Relaxed crystal structures

Sc4HgS2 (Cmcm), relaxed in r2SCAN+rVV10:
{"group": "Cmcm", "cell": {"a": 3.674, "b": 12.089, "c": 12.619}, "sites": [["Sc", "4a", 0, 0, 0], ["Sc", "4c", 0, 0.4262, 0.25], ["Sc", "8f", 0, 0.2672, 0.6187], ["Hg", "4c", 0, 0.1078, 0.25], ["S", "8f", 0, 0.3648, 0.0578]]}

Y4TlS2 (Cmcm), relaxed in r2SCAN+rVV10:
{"group": "Cmcm", "cell": {"a": 3.948, "b": 13.062, "c": 13.489}, "sites": [["Y", "4a", 0, 0, 0], ["Y", "4c", 0, 0.4287, 0.25], ["Y", "8f", 0, 0.2662, 0.6159], ["Tl", "4c", 0, 0.1093, 0.25], ["S", "8f", 0, 0.3663, 0.0584]]}

Sc4TlS2 (Cmcm), relaxed in r2SCAN+rVV10:
{"group": "Cmcm", "cell": {"a": 3.687, "b": 12.311, "c": 12.578}, "sites": [["Sc", "4a", 0, 0, 0], ["Sc", "4c", 0, 0.4208, 0.25], ["Sc", "8f", 0, 0.2629, 0.6168], ["Tl", "4c", 0, 0.1051, 0.25], ["S", "8f", 0, 0.3661, 0.0564]]}

Sc4PS2 (Cmcm), relaxed in r2SCAN+rVV10:
{"group": "Cmcm", "cell": {"a": 3.634, "b": 11.858, "c": 12.041}, "sites": [["Sc", "4a", 0, 0, 0], ["Sc", "4c", 0, 0.4495, 0.25], ["Sc", "8f", 0, 0.2752, 0.6239], ["P", "4c", 0, 0.1063, 0.25], ["S", "8f", 0, 0.3634, 0.0627]]}

Y4CdS2 (Cmcm), relaxed in r2SCAN+rVV10:
{"group": "Cmcm", "cell": {"a": 3.95, "b": 12.929, "c": 13.584}, "sites": [["Y", "4a", 0, 0, 0], ["Y", "4c", 0, 0.4302, 0.25], ["Y", "8f", 0, 0.2672, 0.617], ["Cd", "4c", 0, 0.1107, 0.25], ["S", "8f", 0, 0.3653, 0.0583]]}

Sc4TeS2 (Cmcm), relaxed in r2SCAN+rVV10:
{"group": "Cmcm", "cell": {"a": 3.734, "b": 12.17, "c": 12.433}, "sites": [["Sc", "4a", 0, 0, 0], ["Sc", "4c", 0, 0.4223, 0.25], ["Sc", "8f", 0, 0.2663, 0.6159], ["Te", "4c", 0, 0.1033, 0.25], ["S", "8f", 0, 0.3655, 0.0589]]}
